Relaxed surfaces of La3Al5O12 (Ia-3d)

Miller indices refer to the conventional cell with roughly a = 12.5 Å. A slab's termination, or an adsorbate's site, needn't be the most stable one. Unless it was free, the lattice is the bulk crystal's, which may come from another functional.

A (110) slab with OH added as an adsorbate (20 Al, 1 H, 12 La and 49 O atoms, net moment 1 μB), relaxed in r2SCAN with the first 42 atoms held:
82
Lattice="10.7388 0 0 -3.5796 10.1247 0 0 0 24.4082" pbc="T T F"
O 0.167 0.198 6.75
O 7.575 4.785 6.893
O 4.368 6.54 7.04
Al 5.277 7.967 6.976
O 1.346 9.554 7.063
O 4.483 9.536 7.15
O 3.365 2.442 7.42
Al 9.484 0.538 7.606
O 8.917 2.162 7.64
La -1.157 4.382 7.578
La 2.702 4.933 7.634
O -1.323 8.382 7.647
Al 6.227 0.359 7.733
Al 0.376 8.32 7.693
La 1.904 0.739 8.006
O 6.074 2.114 8.082
O 0.754 6.67 8.075
O 6.555 7.622 8.09
O 1.06 3.455 8.151
La 6.294 5.127 8.548
Al 4.464 2.448 8.768
Al -2.512 7.668 8.774
O 4.067 4.197 9.272
O 8.462 5.928 9.272
O 9.611 0.118 9.364
O 2.917 10.007 9.364
La 8.054 1.898 9.858
Al 0.895 3.164 9.858
Al 0.895 6.961 9.858
La 4.475 8.226 9.858
O -0.811 3.691 9.965
O 2.601 6.433 9.965
O 4.242 1.318 10.057
O -2.452 8.806 10.057
O 1.127 1.436 10.261
O 0.662 8.688 10.261
O 7.33 3.973 10.863
O 5.198 6.151 10.863
Al 0 0 10.954
Al 5.369 0 10.954
Al -1.79 5.062 10.954
Al 3.58 5.062 10.954
O 1.983 3.966 10.997
O -0.18 6.127 10.965
O 6.336 1.535 11.727
O 2.993 8.937 11.708
O 9.362 1.125 11.762
O 4.461 3.767 11.905
O 6.091 8.495 11.867
Al 6.131 3.28 11.97
O 8.103 6.273 12.049
Al 6.428 6.73 11.988
La -1.021 8.229 11.974
La 2.829 1.939 12.132
O -2.422 10.098 12.385
O -1.255 4.13 12.539
O 3.224 5.989 12.585
O 0.628 10.106 12.658
Al 2.811 7.688 12.93
Al 9.593 2.386 12.955
La 0.976 4.883 13.128
O 1.178 7.299 13.423
O 0.476 2.239 13.516
O 6.379 3.834 13.617
Al 5.711 8.442 13.72
O 6.158 6.699 13.778
La 7.013 0.69 13.876
Al 0.679 0.516 13.992
O 2.655 3.612 14.134
O 3.986 8.401 14.063
La 4.426 4.785 14.229
O 4.755 1.341 14.334
O 8.45 2.365 14.272
La 8.242 5.014 14.288
O -1.105 8.601 14.279
O 6.463 9.748 14.527
Al 0.11 10 14.589
O 2.21 0.934 14.901
H 2.327 1.912 14.929
Al 0.181 7.537 14.892
O -0.442 5.885 14.981
O 1.011 8.899 15.627

A (110) slab with OH added as an adsorbate (20 Al, 1 H, 12 La and 49 O atoms, net moment 1 μB), relaxed in r2SCAN with the first 42 atoms held:
82
Lattice="10.7388 0 0 -3.5796 10.1247 0 0 0 24.4082" pbc="T T F"
O 0.167 0.198 6.75
O 7.575 4.785 6.893
O 4.368 6.54 7.04
Al 5.277 7.967 6.976
O 1.346 9.554 7.063
O 4.483 9.536 7.15
O 3.365 2.442 7.42
Al 9.484 0.538 7.606
O 8.917 2.162 7.64
La -1.157 4.382 7.578
La 2.702 4.933 7.634
O -1.323 8.382 7.647
Al 6.227 0.359 7.733
Al 0.376 8.32 7.693
La 1.904 0.739 8.006
O 6.074 2.114 8.082
O 0.754 6.67 8.075
O 6.555 7.622 8.09
O 1.06 3.455 8.151
La 6.294 5.127 8.548
Al 4.464 2.448 8.768
Al -2.512 7.668 8.774
O 4.067 4.197 9.272
O 8.462 5.928 9.272
O 9.611 0.118 9.364
O 2.917 10.007 9.364
La 8.054 1.898 9.858
Al 0.895 3.164 9.858
Al 0.895 6.961 9.858
La 4.475 8.226 9.858
O -0.811 3.691 9.965
O 2.601 6.433 9.965
O 4.242 1.318 10.057
O -2.452 8.806 10.057
O 1.127 1.436 10.261
O 0.662 8.688 10.261
O 7.33 3.973 10.863
O 5.198 6.151 10.863
Al 0 0 10.954
Al 5.369 0 10.954
Al -1.79 5.062 10.954
Al 3.58 5.062 10.954
O 1.947 4.015 11.015
O -0.182 6.174 10.985
O 6.392 1.518 11.657
O 3.034 8.909 11.695
O 9.513 1.168 11.858
La 2.798 1.915 11.948
Al 6.128 3.227 11.948
O 4.463 3.798 11.915
O 6.135 8.443 11.923
O 8.101 6.226 12.027
Al 6.426 6.669 11.995
La -0.965 8.257 12.023
O -2.364 10.007 12.341
O 4.242 0.092 12.48
O -1.047 4.082 12.551
O 3.152 6.03 12.665
Al -0.787 2.356 13.103
La 0.897 5.296 13.129
Al 2.902 7.798 13.053
O 6.416 3.548 13.645
O 0.816 1.984 13.735
O 1.245 7.694 13.688
O 6.118 6.512 13.768
Al 5.841 8.308 13.792
La 7.341 0.776 13.878
Al 1.013 0.224 14.067
O 4.143 8.463 14.107
Al 4.135 0.56 14.241
O 3.677 2.253 14.167
La 4.349 4.466 14.269
La 8.22 4.862 14.252
O 8.809 2.498 14.425
O -0.946 6.591 14.357
O 6.817 9.446 14.618
O -0.886 9.581 14.579
O 2.103 4.446 14.986
Al -0.006 7.941 14.99
O 5.588 0.323 15.078
O 0.477 7.86 16.62
H 1.072 8.546 16.927

A (110) slab with OH added as an adsorbate (20 Al, 1 H, 12 La and 49 O atoms, net moment 1 μB), relaxed in r2SCAN with the first 42 atoms held:
82
Lattice="10.7388 0 0 -3.5796 10.1247 0 0 0 24.4082" pbc="T T F"
O 0.167 0.198 6.75
O 7.575 4.785 6.893
O 4.368 6.54 7.04
Al 5.277 7.967 6.976
O 1.346 9.554 7.063
O 4.483 9.536 7.15
O 3.365 2.442 7.42
Al 9.484 0.538 7.606
O 8.917 2.162 7.64
La -1.157 4.382 7.578
La 2.702 4.933 7.634
O -1.323 8.382 7.647
Al 6.227 0.359 7.733
Al 0.376 8.32 7.693
La 1.904 0.739 8.006
O 6.074 2.114 8.082
O 0.754 6.67 8.075
O 6.555 7.622 8.09
O 1.06 3.455 8.151
La 6.294 5.127 8.548
Al 4.464 2.448 8.768
Al -2.512 7.668 8.774
O 4.067 4.197 9.272
O 8.462 5.928 9.272
O 9.611 0.118 9.364
O 2.917 10.007 9.364
La 8.054 1.898 9.858
Al 0.895 3.164 9.858
Al 0.895 6.961 9.858
La 4.475 8.226 9.858
O -0.811 3.691 9.965
O 2.601 6.433 9.965
O 4.242 1.318 10.057
O -2.452 8.806 10.057
O 1.127 1.436 10.261
O 0.662 8.688 10.261
O 7.33 3.973 10.863
O 5.198 6.151 10.863
Al 0 0 10.954
Al 5.369 0 10.954
Al -1.79 5.062 10.954
Al 3.58 5.062 10.954
O 1.966 3.964 11.03
O -0.204 6.172 10.967
O 6.065 8.601 11.553
O 6.429 1.48 11.697
O 3.045 8.928 11.8
O 9.417 1.219 11.902
La -0.996 8.278 11.933
La 2.832 1.917 12.014
Al 6.181 3.22 12.015
O 4.503 3.755 11.963
O 8.074 6.334 12.025
Al 6.377 6.901 11.95
O -2.458 10.037 12.338
O 4.238 0.049 12.524
O -1.162 4.162 12.633
O 3.15 5.959 12.587
Al 2.837 7.64 13.013
Al 9.828 2.471 13.102
La 0.946 5.187 13.258
La 7.738 0.307 13.43
O 1.118 7.554 13.441
O 6.606 3.56 13.7
O 6.099 6.522 13.653
O 0.572 1.931 13.861
Al 0.765 0.136 14.035
O 3.987 8.203 14.246
Al 3.984 0.389 14.322
O 3.85 2.095 14.276
La 8.106 5.265 14.286
O 8.574 2.389 14.386
La 4.302 4.438 14.413
O -1.178 9.501 14.477
O 6.475 9.396 14.565
Al 5.648 7.847 14.73
O -0.835 6.616 14.838
O 2.273 4.624 14.896
Al 0.115 8.093 14.86
O 1.19 9.383 15.376
O 5.919 6.787 16.128
H 5.853 7.078 17.038

A (110) slab (20 Al, 12 La and 48 O atoms), relaxed in r2SCAN with the first 42 atoms held:
80
Lattice="10.7388 0 0 -3.5796 10.1247 0 0 0 24.4082" pbc="T T F"
O 0.167 0.198 6.75
O 7.575 4.785 6.893
O 4.368 6.54 7.04
Al 5.277 7.967 6.976
O 1.346 9.554 7.063
O 4.483 9.536 7.15
O 3.365 2.442 7.42
Al 9.484 0.538 7.606
O 8.917 2.162 7.64
La -1.157 4.382 7.578
La 2.702 4.933 7.634
O -1.323 8.382 7.647
Al 6.227 0.359 7.733
Al 0.376 8.32 7.693
La 1.904 0.739 8.006
O 6.074 2.114 8.082
O 0.754 6.67 8.075
O 6.555 7.622 8.09
O 1.06 3.455 8.151
La 6.294 5.127 8.548
Al 4.464 2.448 8.768
Al -2.512 7.668 8.774
O 4.067 4.197 9.272
O 8.462 5.928 9.272
O 9.611 0.118 9.364
O 2.917 10.007 9.364
La 8.054 1.898 9.858
Al 0.895 3.164 9.858
Al 0.895 6.961 9.858
La 4.475 8.226 9.858
O -0.811 3.691 9.965
O 2.601 6.433 9.965
O 4.242 1.318 10.057
O -2.452 8.806 10.057
O 1.127 1.436 10.261
O 0.662 8.688 10.261
O 7.33 3.973 10.863
O 5.198 6.151 10.863
Al 0 0 10.954
Al 5.369 0 10.954
Al -1.79 5.062 10.954
Al 3.58 5.062 10.954
O 1.964 3.992 10.993
O -0.196 6.148 10.967
O 3.001 8.913 11.632
O 6.377 1.529 11.706
O 9.477 1.152 11.823
Al 6.126 3.259 11.919
O 4.46 3.762 11.912
La -0.972 8.286 11.942
O 6.074 8.441 11.915
Al 6.404 6.678 12.023
La 2.742 1.96 12.144
O 8.109 6.229 12.093
O -2.418 9.986 12.328
O 4.235 0.054 12.578
O -1.096 4.022 12.633
O 3.201 6.07 12.623
Al 2.83 7.789 12.953
La 0.976 5.152 13.053
Al 9.83 2.255 13.155
O 1.111 7.536 13.404
O 6.49 3.679 13.573
O 6.027 6.552 13.776
Al 5.653 8.336 13.766
O 0.645 1.818 13.851
O 2.461 3.727 13.9
La 6.953 0.949 13.976
Al 0.846 0.078 14.053
O 3.953 8.584 14.071
La 4.405 4.439 14.285
La 8.253 4.953 14.274
Al 4.045 0.24 14.412
O 8.615 2.336 14.431
O -1.11 9.442 14.502
O 4.659 1.842 14.557
O 6.683 9.332 14.675
O -0.727 6.425 14.891
Al 0.138 7.941 14.878
O 1.222 9.185 15.453

A (100) slab with AlLa5O8 beyond the crystal's formula (96 Al, 62 La and 236 O atoms, net moment 1.9 μB), relaxed in r2SCAN:
394
Lattice="12.4001 0 0 0 24.8003 0 0 0 31.1402" pbc="T T F"
La 9.344 12.494 7.824
La 3.1 18.6 7.76
La 9.256 24.706 7.824
O 9.758 2.133 8.139
O 8.842 10.267 8.139
O 9.802 14.705 8.241
O 3.592 16.362 8.243
O 2.608 20.838 8.243
O 8.798 22.495 8.241
O 5.891 1.509 8.777
O 0.309 10.891 8.777
O 11.911 4.173 8.857
O 6.689 8.227 8.857
O 1.527 0.68 9.025
O 7.545 5.501 9.039
O 11.055 6.899 9.039
O 4.673 11.72 9.025
O 5.758 14.272 9.004
O 0.442 22.929 9.004
La 7.677 3.183 9.114
La 10.923 9.218 9.114
O 11.95 16.794 9.052
O 7.776 17.888 9.136
O 10.824 19.312 9.136
O 6.65 20.406 9.052
O 1.602 13.235 9.194
O 4.598 23.965 9.194
La 1.517 2.991 9.327
La 4.683 9.409 9.327
La 1.551 15.586 9.321
La 7.725 15.596 9.342
La 4.649 21.614 9.321
La 10.875 21.605 9.342
Al 10.779 2.905 9.379
Al 7.821 9.495 9.379
Al 12.329 5.774 9.546
Al 6.271 6.626 9.546
Al 10.827 15.498 9.479
Al 4.647 15.608 9.452
Al 1.553 21.592 9.452
Al 7.774 21.703 9.479
Al 0.006 12.51 9.618
Al 6.157 12.538 9.645
Al 0.043 24.663 9.645
Al 6.194 24.691 9.618
O 8.043 0.359 9.699
O 1.707 5.661 9.661
O 4.493 6.739 9.661
O 10.557 12.041 9.699
O 7.998 12.9 9.655
Al 12.348 18.522 9.707
Al 6.252 18.678 9.707
O 10.602 24.3 9.655
O 1.813 18.138 9.758
O 4.387 19.063 9.758
O 11.937 1.753 10.033
O 6.663 10.647 10.033
Al 5.033 2.242 10.137
Al 1.167 10.158 10.137
O 11.911 14.239 10.093
O 5.74 16.821 10.102
O 0.46 20.379 10.102
O 6.689 22.961 10.093
O 5.749 3.79 10.225
O 0.451 8.61 10.225
O 9.598 3.608 10.513
O 9.002 8.792 10.513
O 3.375 2.351 10.597
La 9.3 6.2 10.611
O 2.825 10.049 10.597
Al 3.1 6.2 10.672
La 3.237 12.582 10.682
O 3.49 15.03 10.68
O 9.661 16.063 10.69
La 9.3 18.6 10.744
O 8.939 21.137 10.69
O 2.71 22.171 10.68
La 2.963 24.618 10.682
Al 9.27 12.445 10.905
Al 3.1 18.6 10.943
Al 9.33 24.755 10.905
O 5.597 0.735 11.202
O 11.779 5.647 11.247
O 6.821 6.753 11.247
O 0.603 11.665 11.202
O 5.674 12.912 11.338
O 0.526 24.289 11.338
O 11.835 18.131 11.4
O 6.765 19.07 11.4
O 1.251 3.488 11.834
O 4.949 8.912 11.834
O 3.58 4.902 11.891
O 2.62 7.498 11.891
O 7.484 15.079 11.94
O 11.116 22.121 11.94
O 9.867 1.237 12.004
O 7.533 2.622 11.978
O 11.067 9.778 11.978
O 8.733 11.163 12.004
O 1.277 15.955 11.952
O 4.923 21.246 11.952
O 9.825 13.683 12.052
O 3.638 17.35 12.101
O 2.562 19.85 12.101
O 8.775 23.517 12.052
Al 3.053 3.076 12.426
Al 9.293 3.09 12.399
La 6.259 4.667 12.379
La 12.341 7.733 12.379
Al 3.148 9.324 12.426
Al 9.307 9.31 12.399
La 0.038 1.517 12.516
Al 0.001 4.587 12.501
Al 6.199 7.814 12.501
La 6.162 10.883 12.516
La 0.074 13.965 12.513
Al 3.096 15.537 12.491
Al 9.291 15.52 12.494
Al 3.104 21.663 12.491
Al 9.309 21.68 12.494
La 6.126 23.236 12.513
Al 6.264 1.616 12.633
Al 12.336 10.784 12.633
Al 6.225 14.013 12.593
Al 0.018 17.021 12.621
La 6.257 17.068 12.57
La 12.343 20.133 12.57
Al 6.182 20.18 12.621
Al 12.375 23.187 12.593
O 8.781 4.931 12.726
O 9.819 7.469 12.726
O 2.538 1.245 12.831
O 3.662 11.155 12.831
O 2.538 13.695 12.846
O 3.662 23.505 12.846
O 8.775 17.32 12.918
O 9.826 19.88 12.918
O 4.916 2.713 12.999
O 11.113 3.467 12.995
O 7.487 8.934 12.995
O 1.284 9.687 12.999
O 4.925 15.115 13.094
O 11.152 15.857 13.098
O 7.448 21.343 13.098
O 1.275 22.085 13.094
O 0.582 5.762 13.697
O 5.618 6.638 13.697
O 6.764 0.387 13.775
O 11.836 12.013 13.775
O 6.79 12.848 13.808
O 11.811 24.352 13.808
La 3.1 6.2 13.884
Al 9.3 6.2 13.87
O 0.573 18.159 13.871
O 5.627 19.042 13.871
Al 3.1 12.409 13.954
La 9.292 12.41 14.042
Al 9.3 18.6 14.046
Al 3.1 24.792 13.954
La 9.308 24.791 14.042
La 3.1 18.6 14.103
O 2.642 3.641 14.225
O 3.558 8.759 14.225
O 8.877 2.538 14.276
O 9.723 9.862 14.276
O 8.86 14.953 14.336
O 2.655 16.056 14.328
O 3.545 21.144 14.328
O 9.74 22.247 14.336
O 6.625 4.364 14.932
O 11.975 8.037 14.932
O 0.411 1.825 14.997
O 10.57 5.651 15.025
O 8.03 6.75 15.025
O 5.789 10.576 14.997
O 0.418 14.236 15.047
O 5.783 22.965 15.047
O 4.378 0.547 15.1
O 1.822 11.853 15.1
O 4.368 12.954 15.11
O 6.62 16.782 15.085
O 11.98 20.418 15.085
O 1.832 24.246 15.11
O 10.566 18.042 15.206
O 8.035 19.159 15.206
Al 1.542 3.102 15.526
La 4.63 3.123 15.526
Al 7.745 3.108 15.529
La 10.828 3.106 15.536
Al 0.003 6.205 15.485
Al 6.197 6.195 15.485
La 1.571 9.278 15.526
Al 4.658 9.298 15.526
La 7.772 9.294 15.536
Al 10.855 9.293 15.529
Al 0 0 15.57
Al 6.2 0 15.57
Al 0 12.4 15.57
Al 6.2 12.4 15.57
Al 1.545 15.508 15.611
La 4.628 15.506 15.604
Al 7.742 15.502 15.615
La 10.83 15.523 15.614
La 1.572 21.694 15.604
Al 4.655 21.693 15.611
La 7.771 21.678 15.614
Al 10.858 21.698 15.615
Al 6.204 18.605 15.655
Al 12.397 18.595 15.655
O 4.365 5.642 15.934
O 1.835 6.759 15.934
O 10.568 0.554 16.031
O 8.032 11.846 16.031
O 10.578 12.947 16.04
O 8.023 24.253 16.04
O 6.618 1.836 16.093
O 0.42 4.382 16.056
O 5.78 8.018 16.056
O 11.983 10.565 16.093
O 6.611 14.225 16.144
O 4.37 18.051 16.115
O 1.83 19.15 16.115
O 11.989 22.976 16.144
O 0.425 16.764 16.209
O 5.775 20.437 16.209
O 2.66 2.553 16.804
O 8.855 3.656 16.812
O 9.745 8.744 16.812
O 3.54 9.847 16.804
O 2.677 14.938 16.865
O 8.842 16.041 16.915
O 9.758 21.159 16.915
O 3.523 22.262 16.865
La 9.3 6.2 17.037
La 3.092 0.01 17.098
Al 3.1 6.2 17.095
La 3.108 12.39 17.098
Al 9.3 0.009 17.186
Al 9.3 12.392 17.186
O 0.59 0.448 17.332
O 6.773 5.758 17.269
O 11.828 6.642 17.269
O 5.61 11.952 17.332
Al 3.1 18.6 17.27
La 9.3 18.6 17.256
O 0.564 12.787 17.365
O 6.782 18.162 17.443
O 11.818 19.038 17.443
O 5.636 24.413 17.365
O 11.125 2.715 18.046
O 4.952 3.457 18.042
O 1.248 8.943 18.042
O 7.475 9.685 18.046
O 11.116 15.113 18.141
O 4.913 15.867 18.145
O 1.287 21.334 18.145
O 7.485 22.088 18.141
O 2.575 4.92 18.222
O 3.625 7.48 18.222
O 8.738 1.295 18.294
O 9.862 11.105 18.294
O 8.738 13.645 18.309
O 9.862 23.555 18.309
O 2.581 17.331 18.414
O 3.619 19.869 18.414
Al 0.025 1.613 18.548
Al 6.218 4.621 18.519
Al 12.382 7.779 18.519
Al 6.175 10.787 18.548
Al 0.064 14.016 18.508
Al 6.136 23.184 18.508
La 6.274 1.564 18.627
Al 3.091 3.12 18.646
Al 9.296 3.137 18.65
La 0.057 4.668 18.57
La 6.143 7.732 18.57
Al 3.109 9.28 18.646
Al 9.304 9.263 18.65
La 12.326 10.836 18.627
La 6.238 13.917 18.624
Al 6.201 16.987 18.64
Al 12.399 20.214 18.64
La 12.362 23.284 18.624
Al 3.093 15.49 18.742
Al 9.253 15.476 18.714
Al 3.107 21.711 18.742
Al 9.348 21.724 18.714
La 0.059 17.067 18.761
La 6.141 20.133 18.761
O 9.838 4.95 19.039
O 8.762 7.45 19.039
O 3.625 1.283 19.088
O 2.575 11.117 19.088
O 3.667 13.637 19.136
O 2.533 23.564 19.136
O 1.284 2.679 19.2
O 7.477 3.555 19.188
O 11.123 8.846 19.188
O 4.916 9.721 19.2
O 1.333 15.022 19.163
O 9.78 17.303 19.249
O 8.82 19.898 19.249
O 4.867 22.178 19.163
O 7.452 15.888 19.306
O 11.149 21.312 19.306
O 5.635 5.731 19.741
O 0.565 6.669 19.741
O 11.874 0.511 19.802
O 6.726 11.889 19.802
O 11.797 13.135 19.938
O 5.579 18.047 19.893
O 0.621 19.153 19.893
O 6.803 24.065 19.938
Al 3.07 0.045 20.235
Al 9.3 6.2 20.197
Al 3.13 12.355 20.235
O 3.461 3.663 20.45
La 3.1 6.2 20.396
O 2.739 8.737 20.45
La 9.437 0.182 20.458
O 9.69 2.629 20.46
O 8.91 9.771 20.46
La 9.163 12.218 20.458
O 9.575 14.751 20.543
La 3.1 18.6 20.53
Al 9.3 18.6 20.468
O 9.025 22.449 20.543
O 3.398 16.008 20.627
O 2.802 21.192 20.627
O 11.949 16.19 20.915
O 6.651 21.01 20.915
O 5.711 1.839 21.048
O 11.94 4.421 21.038
O 6.66 7.979 21.038
O 0.489 10.561 21.048
Al 11.233 14.643 21.004
Al 7.368 22.558 21.004
O 5.737 14.153 21.107
O 0.463 23.047 21.107
O 8.013 5.738 21.383
Al 6.148 6.122 21.433
Al 0.052 6.278 21.433
O 10.587 6.662 21.383
O 1.843 12.759 21.441
O 4.357 24.442 21.441
Al 6.206 0.11 21.522
Al 12.357 0.138 21.495
O 1.798 0.5 21.485
O 4.402 11.9 21.485
Al 6.243 12.262 21.495
Al 12.394 12.29 21.522
O 7.907 18.061 21.479
O 10.693 19.139 21.479
Al 6.129 18.174 21.595
Al 0.071 19.026 21.595
Al 4.626 3.098 21.661
Al 10.847 3.208 21.688
Al 7.753 9.192 21.688
Al 1.574 9.303 21.661
La 1.525 3.196 21.798
La 7.751 3.186 21.819
La 4.675 9.204 21.798
La 10.849 9.214 21.819
Al 4.579 15.306 21.761
La 7.717 15.391 21.813
La 10.884 21.809 21.813
Al 1.621 21.895 21.761
O 7.802 0.835 21.946
O 10.798 11.565 21.946
O 1.576 5.488 22.004
O 4.624 6.912 22.004
La 1.477 15.583 22.026
La 4.723 21.618 22.026
O 11.958 1.872 22.137
O 5.75 4.394 22.089
O 0.45 8.006 22.089
O 6.642 10.529 22.137
O 7.727 13.08 22.116
O 1.345 17.901 22.102
O 4.855 19.299 22.102
O 10.873 24.121 22.116
O 5.711 16.573 22.283
O 0.489 20.628 22.283
O 12.091 13.909 22.364
O 6.509 23.291 22.364
O 3.602 2.305 22.899
O 9.792 3.962 22.897
O 8.808 8.438 22.897
O 2.598 10.095 22.899
O 3.558 14.533 23.002
O 2.642 22.667 23.002
La 3.144 0.094 23.316
La 3.056 12.306 23.316
La 9.3 6.2 23.38

A (100) slab with Al3La5O12 beyond the crystal's formula (38 Al, 26 La and 96 O atoms), relaxed in r2SCAN:
160
Lattice="12.4001 0 0 0 12.4001 0 0 0 28.0401" pbc="T T F"
La 0 3.1 7.835
La 6.2 9.3 7.835
O 11.921 0.857 8.199
O 0.479 5.343 8.199
O 6.679 7.057 8.199
O 5.721 11.543 8.199
O 3.523 1.262 8.96
O 8.877 4.938 8.96
O 2.677 7.462 8.96
O 9.723 11.138 8.96
O 7.726 2.394 9.07
O 4.674 3.806 9.07
O 10.874 8.594 9.07
O 1.526 10.006 9.07
La 7.771 0.063 9.315
La 4.63 6.137 9.315
La 10.83 6.263 9.315
La 1.571 12.337 9.315
Al 10.861 0.055 9.415
Al 1.539 6.145 9.415
Al 7.739 6.255 9.415
Al 4.661 12.345 9.415
O 1.296 2.643 9.656
Al 3.179 3.004 9.653
Al 9.222 3.196 9.653
O 11.105 3.557 9.656
O 4.904 8.843 9.656
Al 3.021 9.204 9.653
Al 9.379 9.396 9.653
O 7.496 9.757 9.656
O 9.774 1.308 10.022
O 2.626 4.892 10.022
O 8.826 7.508 10.022
O 3.574 11.092 10.022
O 5.823 0.555 10.625
O 6.577 5.645 10.625
O 0.377 6.755 10.625
O 12.023 11.845 10.625
La 6.2 3.1 10.701
La 0 9.3 10.701
Al 0 3.1 10.885
Al 6.2 9.3 10.885
O 3.659 2.621 11.33
O 8.741 3.579 11.33
O 2.541 8.821 11.33
O 9.859 9.779 11.33
O 1.826 0.429 11.873
O 10.574 5.771 11.873
O 4.374 6.629 11.873
O 8.026 11.971 11.873
O 11.869 1.835 12.003
O 0.531 4.365 12.003
O 6.731 8.035 12.003
O 5.669 10.565 12.003
Al 6.207 0.01 12.434
Al 6.193 6.19 12.434
Al 12.393 6.21 12.434
Al 0.007 12.39 12.434
La 9.246 1.568 12.512
La 3.154 4.632 12.512
La 9.354 7.768 12.512
La 3.046 10.832 12.512
Al 3.08 1.504 12.55
Al 9.32 4.696 12.55
Al 3.12 7.704 12.55
Al 9.28 10.896 12.55
O 6.734 1.825 12.866
O 5.666 4.375 12.866
O 11.866 8.025 12.866
O 0.534 10.575 12.866
O 4.37 0.381 13.039
O 8.03 5.819 13.039
O 1.83 6.581 13.039
O 10.57 12.019 13.039
O 2.528 2.645 13.8
O 9.872 3.555 13.8
O 3.672 8.845 13.8
O 8.728 9.755 13.8
La 0 3.1 14.02
Al 6.2 3.1 14.02
Al 0 9.3 14.02
La 6.2 9.3 14.02
O 0.455 0.572 14.24
O 11.945 5.628 14.24
O 5.745 6.772 14.24
O 6.655 11.828 14.24
O 8.919 1.27 15.001
O 3.481 4.93 15.001
O 9.681 7.47 15.001
O 2.719 11.13 15.001
O 4.925 2.566 15.174
O 7.475 3.634 15.174
O 1.275 8.766 15.174
O 11.125 9.834 15.174
Al 1.596 0.02 15.49
La 4.668 0.054 15.528
La 7.732 6.146 15.528
Al 4.604 6.22 15.49
Al 10.804 6.18 15.49
La 1.532 6.254 15.528
La 10.868 12.346 15.528
Al 7.796 12.38 15.49
Al 3.11 3.093 15.606
Al 9.29 3.107 15.606
Al 3.09 9.293 15.606
Al 9.31 9.307 15.606
O 11.136 2.569 16.037
O 1.265 3.631 16.037
O 7.465 8.769 16.037
O 4.935 9.831 16.037
O 2.671 1.274 16.167
O 9.729 4.926 16.167
O 3.529 7.474 16.167
O 8.871 11.126 16.167
O 6.679 0.559 16.71
O 5.721 5.641 16.71
O 11.921 6.759 16.71
O 0.479 11.841 16.71
Al 0 3.1 17.155
Al 6.2 9.3 17.155
La 6.2 3.1 17.339
La 0 9.3 17.339
O 8.745 2.723 17.416
O 3.655 3.477 17.416
O 9.856 8.923 17.416
O 2.545 9.677 17.416
O 10.608 0.474 18.018
O 1.792 5.726 18.018
O 7.992 6.674 18.018
O 4.408 11.926 18.018
Al 6.296 0.079 18.388
O 0.457 1.804 18.384
O 11.943 4.396 18.384
Al 6.104 6.122 18.388
Al 12.304 6.279 18.388
O 5.743 8.004 18.384
O 6.657 10.596 18.384
Al 0.096 12.322 18.388
Al 9.355 1.561 18.625
Al 3.045 4.639 18.625
Al 9.245 7.761 18.625
Al 3.155 10.839 18.625
La 3.163 1.53 18.725
La 9.237 4.671 18.725
La 3.037 7.73 18.725
La 9.363 10.871 18.725
O 5.494 1.574 18.971
O 6.906 4.626 18.971
O 0.706 7.774 18.971
O 11.694 10.826 18.971
O 8.038 0.423 19.08
O 4.362 5.777 19.08
O 10.562 6.623 19.08
O 1.838 11.977 19.08
O 10.157 2.621 19.841
O 2.243 3.579 19.841
O 8.443 8.821 19.841
O 3.957 9.779 19.841
La 0 3.1 20.205
La 6.2 9.3 20.205
